Relaxed structures: Cmcm TiSi2(010) on P-3m1 Ge2As2Te5(0001)

6 cells of TiSi2(010) on 5 of Ge2As2Te5(0001), with [100] along [1-100]; the film is strained by +1.1% and −3.9% in the plane and +0.7% along its normal. The learned potential PET-MAD placed the film on the substrate, for up to three pairs of terminations. DFT then relaxed up to 6 Å on each side of the interface, with the rest of the substrate held and the rest of the film rigid, and the same atoms of each slab alone.

The interface (20 As, 20 Ge, 48 Si, 50 Te and 24 Ti atoms), relaxed in r2SCAN+rVV10:
162
Lattice="0 7.1205 0 -10.2775 -3.5602 0 0 0 60.48" pbc="T T F"
Te -8.221 -2.373 7.933
Te -10.276 1.187 7.933
Te -6.165 1.187 7.933
Te -2.054 1.187 7.933
Te -4.11 4.747 7.933
As -8.221 0.002 9.498
As -4.11 0.002 9.498
As 0.001 0.002 9.498
As -6.166 3.562 9.498
As -2.055 3.562 9.498
Te -10.273 -1.186 11.324
Te -6.162 -1.185 11.324
Te -8.218 2.375 11.324
Te -4.107 2.375 11.324
Te -2.051 5.935 11.324
Ge -8.222 -2.373 13.022
Ge -6.167 1.187 13.022
Ge -2.055 1.187 13.022
Ge -4.111 4.747 13.022
Ge 0 4.747 13.022
Te -8.222 0 14.795
Te -4.111 0 14.795
Te 0 0 14.795
Te -6.167 3.56 14.795
Te -2.055 3.56 14.795
Ge -6.167 -1.187 16.569
Ge -8.222 2.373 16.569
Ge -4.111 2.373 16.569
Ge 0 2.373 16.569
Ge -2.055 5.934 16.569
Te -8.222 -2.373 18.27
Te -6.167 1.187 18.27
Te -2.055 1.187 18.27
Te -4.111 4.747 18.27
Te 0 4.747 18.27
As -8.222 0 20.136
As -4.111 0 20.136
As 0 0 20.136
As -6.167 3.56 20.136
As -2.055 3.56 20.136
Te -6.167 -1.187 21.67
Te -8.222 2.373 21.67
Te -4.111 2.373 21.67
Te 0 2.373 21.67
Te -2.055 5.934 21.67
Te -8.222 -2.373 24.805
Te -6.167 1.187 24.805
Te -2.055 1.187 24.805
Te -4.111 4.747 24.805
Te 0 4.747 24.805
As -8.222 0 26.339
As -4.111 0 26.339
As 0 0 26.339
As -6.167 3.56 26.339
As -2.055 3.56 26.339
Te -6.167 -1.187 28.205
Te -8.222 2.373 28.205
Te -4.111 2.373 28.205
Te 0 2.373 28.205
Te -2.055 5.934 28.205
Ge -8.222 -2.373 29.907
Ge -6.167 1.187 29.907
Ge -2.055 1.187 29.907
Ge -4.111 4.747 29.907
Ge 0 4.747 29.907
Te -8.222 0 31.68
Te -4.111 0 31.68
Te 0 0 31.68
Te -6.167 3.56 31.68
Te -2.055 3.56 31.68
Ge -6.167 -1.187 33.454
Ge -8.222 2.373 33.454
Ge -4.111 2.373 33.454
Ge 0 2.373 33.454
Ge -2.055 5.934 33.454
Te -2.064 1.19 35.072
Te -8.183 -2.395 35.186
Te -6.219 1.167 35.183
Te -4.101 4.726 35.188
Te -0.03 4.729 35.187
As -2.051 3.766 36.83
As -8.206 0.247 36.929
As -6.175 3.803 36.924
As -4.084 0.14 37.092
As -0.04 0.139 37.093
Te -2.055 5.964 38.518
Te -6.107 -1.115 38.561
Te -8.273 2.446 38.565
Te -4.028 2.292 38.765
Te -0.089 2.295 38.76
Ti -2.07 2.173 40.997
Ti -8.916 -1.389 41.127
Ti -5.502 2.174 41.128
Ti -5.519 -1.38 41.182
Ti -8.901 2.179 41.18
Ti -2.069 5.746 41.197
Si -7.212 0.4 41.479
Si -3.787 0.381 41.494
Si -0.353 0.381 41.497
Si -7.208 3.961 41.501
Si -3.787 3.975 41.495
Si -0.355 3.974 41.495
Si -8.919 0.386 43.174
Si -5.502 0.395 43.174
Si -2.071 0.401 43.165
Si -5.496 3.947 43.18
Si -2.071 3.943 43.162
Si -8.923 3.954 43.18
Ti -7.213 -1.393 43.871
Ti -7.208 2.171 43.869
Ti -3.777 2.17 43.858
Ti -0.366 2.17 43.858
Ti -3.785 5.733 43.861
Ti -0.358 5.732 43.861
Si -8.923 -1.39 45.849
Si -5.495 -1.39 45.849
Si -7.211 0.389 45.834
Si -3.784 0.392 45.832
Si -0.36 0.392 45.832
Si -8.925 2.17 45.849
Si -5.499 2.17 45.849
Si -2.072 2.171 45.846
Si -3.784 3.948 45.832
Si -0.36 3.948 45.832
Si -7.21 3.95 45.835
Si -2.072 5.73 45.845
Ti -8.923 0.39 47.848
Ti -5.497 0.39 47.848
Ti -2.072 0.39 47.848
Ti -8.923 3.951 47.848
Ti -5.497 3.951 47.848
Ti -2.072 3.951 47.848
Si -7.212 -1.39 48.465
Si -7.212 2.17 48.465
Si -3.786 2.17 48.465
Si -0.36 2.17 48.465
Si -3.786 5.731 48.465
Si -0.36 5.731 48.465
Si -8.926 -1.392 50.126
Si -5.5 -1.392 50.126
Si -8.926 2.168 50.126
Si -5.5 2.168 50.126
Si -2.074 2.168 50.126
Si -2.074 5.728 50.126
Ti -7.212 0.388 50.602
Ti -3.786 0.388 50.602
Ti -0.36 0.388 50.602
Ti -7.212 3.948 50.602
Ti -3.786 3.948 50.602
Ti -0.36 3.948 50.602
Si -7.212 -1.387 52.645
Si -8.927 0.39 52.646
Si -5.501 0.39 52.646
Si -2.075 0.39 52.646
Si -7.212 2.173 52.645
Si -3.787 2.173 52.645
Si -0.361 2.173 52.645
Si -8.927 3.95 52.646
Si -5.501 3.95 52.646
Si -2.075 3.95 52.646
Si -3.787 5.734 52.645
Si -0.361 5.734 52.645

The strained slab of Cmcm TiSi2(010) alone (48 Si and 24 Ti atoms), relaxed in r2SCAN+rVV10:
72
Lattice="0 7.1205 0 -10.2775 -3.5602 0 0 0 25.6" pbc="T T F"
Si -3.788 0.383 6.533
Si -7.211 3.943 6.541
Si -0.361 3.943 6.556
Ti -8.924 -1.399 6.983
Ti -5.5 -1.396 6.983
Ti -8.925 2.165 6.985
Ti -5.499 2.162 6.981
Ti -2.077 2.162 6.984
Ti -2.077 5.724 6.982
Si -7.213 0.383 7.469
Si -0.362 0.383 7.467
Si -3.788 3.943 7.47
Si -9.124 0.38 8.862
Si -5.301 0.386 8.861
Si -2.274 0.381 8.86
Si -8.729 3.946 8.863
Si -5.701 3.941 8.86
Si -1.878 3.946 8.863
Ti -7.211 -1.284 9.695
Ti -7.215 2.051 9.695
Ti -0.364 2.051 9.694
Ti -3.786 2.276 9.695
Ti -3.79 5.611 9.695
Ti -0.36 5.836 9.694
Si -3.788 0.383 11.649
Si -7.214 3.943 11.649
Si -0.362 3.943 11.649
Si -8.927 -1.397 11.673
Si -5.501 -1.397 11.674
Si -7.214 0.383 11.673
Si -0.362 0.383 11.673
Si -8.927 2.163 11.673
Si -5.501 2.163 11.673
Si -2.075 2.163 11.673
Si -3.788 3.943 11.673
Si -2.075 5.723 11.673
Ti -8.927 0.384 13.687
Ti -5.501 0.384 13.687
Ti -2.075 0.384 13.687
Ti -8.927 3.944 13.687
Ti -5.501 3.944 13.687
Ti -2.075 3.944 13.687
Si -7.215 -1.397 14.305
Si -7.215 2.163 14.305
Si -3.79 2.163 14.305
Si -0.364 2.163 14.305
Si -3.79 5.724 14.305
Si -0.364 5.724 14.305
Si -8.929 -1.399 15.966
Si -5.503 -1.399 15.966
Si -8.929 2.161 15.966
Si -5.503 2.161 15.966
Si -2.077 2.161 15.966
Si -2.077 5.721 15.966
Ti -7.215 0.381 16.442
Ti -3.789 0.381 16.442
Ti -0.363 0.381 16.442
Ti -7.215 3.941 16.442
Ti -3.789 3.941 16.442
Ti -0.363 3.941 16.442
Si -7.216 -1.394 18.485
Si -8.93 0.383 18.486
Si -5.504 0.383 18.486
Si -2.079 0.383 18.486
Si -7.216 2.166 18.485
Si -3.79 2.167 18.485
Si -0.364 2.167 18.485
Si -8.93 3.943 18.486
Si -5.504 3.943 18.486
Si -2.079 3.943 18.486
Si -3.79 5.727 18.485
Si -0.364 5.727 18.485

The interface (20 As, 20 Ge, 48 Si, 50 Te and 24 Ti atoms), relaxed in r2SCAN+rVV10:
162
Lattice="0 7.1205 0 -10.2775 -3.5602 0 0 0 60.48" pbc="T T F"
Te -8.221 -2.373 7.829
Te -10.276 1.187 7.829
Te -6.165 1.187 7.829
Te -2.054 1.187 7.829
Te -4.11 4.747 7.829
As -8.221 0.002 9.394
As -4.11 0.002 9.394
As 0.001 0.002 9.394
As -6.166 3.562 9.394
As -2.055 3.562 9.394
Te -10.273 -1.186 11.22
Te -6.162 -1.185 11.22
Te -8.218 2.375 11.22
Te -4.107 2.375 11.22
Te -2.051 5.935 11.22
Ge -8.222 -2.373 12.918
Ge -6.167 1.187 12.918
Ge -2.055 1.187 12.918
Ge -4.111 4.747 12.918
Ge 0 4.747 12.918
Te -8.222 0 14.691
Te -4.111 0 14.691
Te 0 0 14.691
Te -6.167 3.56 14.691
Te -2.055 3.56 14.691
Ge -6.167 -1.187 16.465
Ge -8.222 2.373 16.465
Ge -4.111 2.373 16.465
Ge 0 2.373 16.465
Ge -2.055 5.934 16.465
Te -8.222 -2.373 18.166
Te -6.167 1.187 18.166
Te -2.055 1.187 18.166
Te -4.111 4.747 18.166
Te 0 4.747 18.166
As -8.222 0 20.032
As -4.111 0 20.032
As 0 0 20.032
As -6.167 3.56 20.032
As -2.055 3.56 20.032
Te -6.167 -1.187 21.566
Te -8.222 2.373 21.566
Te -4.111 2.373 21.566
Te 0 2.373 21.566
Te -2.055 5.934 21.566
Te -8.222 -2.373 24.701
Te -6.167 1.187 24.701
Te -2.055 1.187 24.701
Te -4.111 4.747 24.701
Te 0 4.747 24.701
As -8.222 0 26.235
As -4.111 0 26.235
As 0 0 26.235
As -6.167 3.56 26.235
As -2.055 3.56 26.235
Te -6.167 -1.187 28.102
Te -8.222 2.373 28.102
Te -4.111 2.373 28.102
Te 0 2.373 28.102
Te -2.055 5.934 28.102
Ge -8.222 -2.373 29.803
Ge -6.167 1.187 29.803
Ge -2.055 1.187 29.803
Ge -4.111 4.747 29.803
Ge 0 4.747 29.803
Te -8.222 0 31.576
Te -4.111 0 31.576
Te 0 0 31.576
Te -6.167 3.56 31.576
Te -2.055 3.56 31.576
Ge -6.167 -1.187 33.35
Ge -8.222 2.373 33.35
Ge -4.111 2.373 33.35
Ge 0 2.373 33.35
Ge -2.055 5.934 33.35
Te -6.166 1.191 34.981
Te -2.065 1.194 34.983
Te -8.233 -2.404 35.066
Te -4.113 4.687 35.107
Te -0.004 4.715 35.071
As -6.08 3.687 36.757
As -2.135 3.682 36.77
As -4.112 0.089 36.901
As -8.269 -0.037 36.95
As -10.23 3.533 36.955
Te -6.095 -1.147 38.378
Te -2.136 5.979 38.385
Te -10.179 -1.126 38.567
Te -8.322 2.447 38.588
Te -4.12 2.401 38.787
Si -7.571 4.183 40.77
Si -4.132 4.201 40.8
Si -0.696 4.184 40.802
Si -7.553 0.63 40.905
Si -4.135 0.627 40.861
Si -0.715 0.63 40.9
Ti -5.863 -1.158 41.306
Ti -2.402 5.964 41.309
Ti -9.289 -1.155 41.36
Ti -9.255 2.407 41.368
Ti -5.833 2.413 41.409
Ti -2.434 2.412 41.409
Si -9.27 -2.933 43.322
Si -4.134 -1.15 43.34
Si -9.275 0.627 43.322
Si -5.849 0.633 43.324
Si -2.418 0.632 43.325
Si -5.849 4.187 43.317
Si -2.418 4.187 43.318
Si -7.554 -1.153 43.351
Si -7.566 2.409 43.363
Si -4.134 2.409 43.362
Si -0.701 2.408 43.363
Si -0.713 5.968 43.354
Ti -7.56 0.624 45.36
Ti -4.134 0.62 45.359
Ti -0.708 0.626 45.359
Ti -7.559 4.193 45.362
Ti -4.134 4.197 45.353
Ti -0.71 4.192 45.364
Si -9.273 -1.152 45.939
Si -5.847 -1.152 45.939
Si -9.273 2.409 45.939
Si -5.847 2.409 45.939
Si -2.421 2.409 45.939
Si -2.421 5.969 45.939
Si -7.56 -1.154 47.563
Si -4.134 -1.154 47.563
Si -7.56 2.406 47.563
Si -4.134 2.406 47.563
Si -0.709 2.406 47.563
Si -0.709 5.967 47.563
Ti -9.273 -2.935 48.125
Ti -9.273 0.626 48.125
Ti -5.847 0.626 48.125
Ti -2.421 0.626 48.125
Ti -5.847 4.186 48.125
Ti -2.421 4.186 48.125
Si -9.274 -1.151 50.126
Si -5.848 -1.151 50.126
Si -7.559 0.627 50.148
Si -4.133 0.627 50.148
Si -0.708 0.627 50.148
Si -9.274 2.409 50.126
Si -5.848 2.409 50.126
Si -2.422 2.409 50.126
Si -7.559 4.187 50.148
Si -4.133 4.187 50.148
Si -0.708 4.187 50.148
Si -2.422 5.969 50.126
Ti -7.562 -1.157 52.103
Ti -4.136 -1.157 52.103
Ti -7.562 2.403 52.103
Ti -4.136 2.403 52.103
Ti -0.71 2.403 52.103
Ti -0.71 5.964 52.103
Si -9.274 -2.938 52.73
Si -9.274 0.623 52.73
Si -5.848 0.623 52.73
Si -2.422 0.623 52.73
Si -5.848 4.183 52.73
Si -2.422 4.183 52.73

The strained slab of Cmcm TiSi2(010) alone (48 Si and 24 Ti atoms), relaxed in r2SCAN+rVV10:
72
Lattice="0 7.1205 0 -10.2775 -3.5602 0 0 0 25.6" pbc="T T F"
Si -7.561 0.621 6.889
Si -4.136 0.621 6.89
Si -0.71 0.621 6.89
Si -7.561 4.182 6.89
Si -4.136 4.182 6.89
Si -0.71 4.182 6.889
Ti -9.274 -1.159 7.428
Ti -5.849 -1.159 7.429
Ti -9.274 2.401 7.429
Ti -5.848 2.401 7.428
Ti -2.423 2.401 7.428
Ti -2.423 5.962 7.429
Si -9.275 -2.939 9.376
Si -7.562 -1.159 9.415
Si -4.136 -1.159 9.415
Si -9.275 0.621 9.376
Si -5.849 0.622 9.376
Si -2.423 0.622 9.376
Si -7.561 2.401 9.415
Si -4.136 2.401 9.415
Si -0.71 2.401 9.415
Si -5.849 4.182 9.376
Si -2.423 4.181 9.376
Si -0.71 5.962 9.415
Ti -7.563 0.621 11.403
Ti -4.137 0.621 11.403
Ti -0.711 0.621 11.403
Ti -7.563 4.181 11.403
Ti -4.137 4.181 11.403
Ti -0.711 4.181 11.403
Si -9.276 -1.159 11.995
Si -5.85 -1.159 11.995
Si -9.276 2.402 11.995
Si -5.85 2.402 11.995
Si -2.424 2.402 11.995
Si -2.424 5.962 11.995
Si -7.563 -1.161 13.619
Si -4.137 -1.161 13.619
Si -7.563 2.4 13.619
Si -4.137 2.4 13.619
Si -0.711 2.4 13.619
Si -0.711 5.96 13.619
Ti -9.275 -2.942 14.181
Ti -9.275 0.619 14.181
Ti -5.85 0.619 14.181
Ti -2.424 0.619 14.181
Ti -5.85 4.179 14.181
Ti -2.424 4.179 14.181
Si -9.276 -1.158 16.182
Si -5.851 -1.158 16.182
Si -7.562 0.62 16.204
Si -4.136 0.62 16.204
Si -0.71 0.62 16.204
Si -9.276 2.402 16.182
Si -5.851 2.402 16.182
Si -2.425 2.402 16.182
Si -7.562 4.18 16.204
Si -4.136 4.18 16.204
Si -0.71 4.18 16.204
Si -2.425 5.962 16.182
Ti -7.564 -1.164 18.159
Ti -4.138 -1.164 18.159
Ti -7.564 2.397 18.159
Ti -4.138 2.396 18.159
Ti -0.713 2.397 18.159
Ti -0.713 5.957 18.159
Si -9.276 -2.944 18.786
Si -9.276 0.616 18.786
Si -5.851 0.616 18.786
Si -2.425 0.616 18.786
Si -5.851 4.176 18.786
Si -2.425 4.176 18.786

The interface (20 As, 20 Ge, 48 Si, 50 Te and 24 Ti atoms), relaxed in r2SCAN+rVV10:
162
Lattice="0 7.1205 0 -10.2775 -3.5602 0 0 0 60.48" pbc="T T F"
Te -8.221 -2.373 7.832
Te -10.276 1.187 7.832
Te -6.165 1.187 7.832
Te -2.054 1.187 7.832
Te -4.11 4.747 7.832
As -8.221 0.002 9.396
As -4.11 0.002 9.396
As 0.001 0.002 9.396
As -6.166 3.562 9.396
As -2.055 3.562 9.396
Te -10.273 -1.186 11.222
Te -6.162 -1.185 11.222
Te -8.218 2.375 11.222
Te -4.107 2.375 11.222
Te -2.051 5.935 11.222
Ge -8.222 -2.373 12.92
Ge -6.167 1.187 12.92
Ge -2.055 1.187 12.92
Ge -4.111 4.747 12.92
Ge 0 4.747 12.92
Te -8.222 0 14.694
Te -4.111 0 14.694
Te 0 0 14.694
Te -6.167 3.56 14.694
Te -2.055 3.56 14.694
Ge -6.167 -1.187 16.467
Ge -8.222 2.373 16.467
Ge -4.111 2.373 16.467
Ge 0 2.373 16.467
Ge -2.055 5.934 16.467
Te -8.222 -2.373 18.169
Te -6.167 1.187 18.169
Te -2.055 1.187 18.169
Te -4.111 4.747 18.169
Te 0 4.747 18.169
As -8.222 0 20.035
As -4.111 0 20.035
As 0 0 20.035
As -6.167 3.56 20.035
As -2.055 3.56 20.035
Te -6.167 -1.187 21.569
Te -8.222 2.373 21.569
Te -4.111 2.373 21.569
Te 0 2.373 21.569
Te -2.055 5.934 21.569
Te -8.222 -2.373 24.704
Te -6.167 1.187 24.704
Te -2.055 1.187 24.704
Te -4.111 4.747 24.704
Te 0 4.747 24.704
As -8.222 0 26.238
As -4.111 0 26.238
As 0 0 26.238
As -6.167 3.56 26.238
As -2.055 3.56 26.238
Te -6.167 -1.187 28.104
Te -8.222 2.373 28.104
Te -4.111 2.373 28.104
Te 0 2.373 28.104
Te -2.055 5.934 28.104
Ge -8.222 -2.373 29.805
Ge -6.167 1.187 29.805
Ge -2.055 1.187 29.805
Ge -4.111 4.747 29.805
Ge 0 4.747 29.805
Te -8.222 0 31.579
Te -4.111 0 31.579
Te 0 0 31.579
Te -6.167 3.56 31.579
Te -2.055 3.56 31.579
Ge -6.167 -1.187 33.352
Ge -8.222 2.373 33.352
Ge -4.111 2.373 33.352
Ge 0 2.373 33.352
Ge -2.055 5.934 33.352
Te -8.216 -2.365 35.034
Te -4.112 4.753 35.035
Te -0.007 4.753 35.029
Te -6.175 1.182 35.069
Te -2.054 1.177 35.074
As -8.269 -0.042 36.919
As -4.109 0.058 36.885
As -10.241 3.538 36.917
As -6.128 3.546 36.905
As -2.084 3.553 36.893
Te -2.027 5.93 38.444
Te -6.204 -1.193 38.465
Te -8.196 2.355 38.511
Te -4.104 2.4 38.531
Te -0.029 2.36 38.52
Si -9.117 -1.245 41.242
Si -5.786 2.311 41.202
Si -2.314 2.311 41.187
Si -5.7 -1.238 41.339
Si -7.465 0.528 41.277
Si -4.043 0.515 41.288
Si -0.629 0.522 41.291
Si -9.261 2.317 41.255
Si -7.461 4.106 41.28
Si -4.043 4.128 41.27
Si -0.636 4.111 41.276
Si -2.377 5.885 41.358
Ti -7.503 2.317 43.291
Ti -4.049 2.322 43.276
Ti -0.592 2.319 43.283
Ti -7.447 -1.242 43.352
Ti -4.045 -1.242 43.426
Ti -0.64 5.876 43.374
Si -9.184 -3.021 43.847
Si -9.184 0.536 43.843
Si -5.761 0.552 43.836
Si -2.331 0.552 43.837
Si -5.763 4.086 43.842
Si -2.331 4.085 43.838
Si -7.471 0.54 45.487
Si -4.047 0.545 45.49
Si -0.623 0.541 45.492
Si -7.471 4.097 45.493
Si -4.045 4.093 45.492
Si -0.62 4.096 45.488
Ti -9.185 -1.241 46.092
Ti -5.759 -1.241 46.092
Ti -9.185 2.319 46.092
Ti -5.759 2.319 46.092
Ti -2.333 2.319 46.092
Ti -2.333 5.879 46.092
Si -9.186 -3.019 48.071
Si -7.472 -1.239 48.094
Si -4.046 -1.239 48.094
Si -9.186 0.541 48.071
Si -5.76 0.541 48.071
Si -2.334 0.541 48.071
Si -7.472 2.321 48.094
Si -4.046 2.321 48.094
Si -0.62 2.321 48.094
Si -5.76 4.102 48.071
Si -2.334 4.102 48.071
Si -0.62 5.881 48.094
Ti -7.472 0.537 50.038
Ti -4.046 0.538 50.038
Ti -0.62 0.537 50.038
Ti -7.472 4.098 50.038
Ti -4.046 4.098 50.038
Ti -0.62 4.098 50.038
Si -9.184 -1.243 50.769
Si -5.759 -1.243 50.769
Si -9.184 2.318 50.769
Si -5.759 2.318 50.769
Si -2.333 2.318 50.769
Si -2.333 5.878 50.769
Si -7.472 -1.243 52.562
Si -4.046 -1.243 52.562
Si -7.472 2.317 52.562
Si -4.046 2.317 52.562
Si -0.62 2.317 52.562
Si -0.62 5.878 52.562
Ti -9.185 -3.023 52.676
Ti -9.185 0.537 52.676
Ti -5.759 0.537 52.676
Ti -2.333 0.537 52.676
Ti -5.759 4.097 52.676
Ti -2.333 4.097 52.676

The strained slab of Cmcm TiSi2(010) alone (48 Si and 24 Ti atoms), relaxed in r2SCAN+rVV10:
72
Lattice="0 7.1205 0 -10.2775 -3.5602 0 0 0 25.6" pbc="T T F"
Si -9.182 -1.233 7.025
Si -5.756 -1.233 7.025
Si -7.468 0.547 7.029
Si -4.043 0.547 7.029
Si -0.617 0.547 7.029
Si -9.182 2.327 7.025
Si -5.756 2.327 7.025
Si -2.33 2.327 7.025
Si -7.468 4.108 7.029
Si -4.043 4.108 7.029
Si -0.617 4.108 7.029
Si -2.33 5.887 7.025
Ti -7.469 -1.233 9.173
Ti -4.043 -1.233 9.173
Ti -7.469 2.328 9.173
Ti -4.043 2.328 9.173
Ti -0.617 2.328 9.173
Ti -0.617 5.888 9.173
Si -9.182 -3.013 9.586
Si -9.182 0.548 9.586
Si -5.756 0.547 9.586
Si -2.33 0.548 9.586
Si -5.756 4.108 9.586
Si -2.33 4.108 9.586
Si -7.47 0.547 11.265
Si -4.044 0.547 11.265
Si -0.618 0.547 11.265
Si -7.47 4.108 11.265
Si -4.044 4.108 11.265
Si -0.618 4.108 11.265
Ti -9.183 -1.233 11.904
Ti -5.757 -1.233 11.904
Ti -9.183 2.328 11.904
Ti -5.757 2.328 11.904
Ti -2.331 2.328 11.904
Ti -2.331 5.888 11.904
Si -9.183 -3.01 13.883
Si -7.47 -1.231 13.905
Si -4.044 -1.231 13.905
Si -9.183 0.55 13.883
Si -5.758 0.55 13.883
Si -2.332 0.55 13.883
Si -7.47 2.329 13.905
Si -4.044 2.329 13.905
Si -0.618 2.329 13.905
Si -5.758 4.11 13.883
Si -2.332 4.11 13.883
Si -0.618 5.89 13.905
Ti -7.469 0.546 15.85
Ti -4.044 0.546 15.85
Ti -0.618 0.546 15.85
Ti -7.469 4.106 15.85
Ti -4.044 4.106 15.85
Ti -0.618 4.106 15.85
Si -9.182 -1.234 16.581
Si -5.756 -1.234 16.581
Si -9.182 2.326 16.581
Si -5.756 2.326 16.581
Si -2.331 2.326 16.581
Si -2.331 5.886 16.581
Si -7.47 -1.234 18.373
Si -4.044 -1.234 18.373
Si -7.47 2.326 18.373
Si -4.044 2.326 18.373
Si -0.618 2.326 18.373
Si -0.618 5.886 18.373
Ti -9.182 -3.015 18.488
Ti -9.182 0.545 18.488
Ti -5.757 0.545 18.488
Ti -2.331 0.545 18.488
Ti -5.757 4.106 18.488
Ti -2.331 4.106 18.488
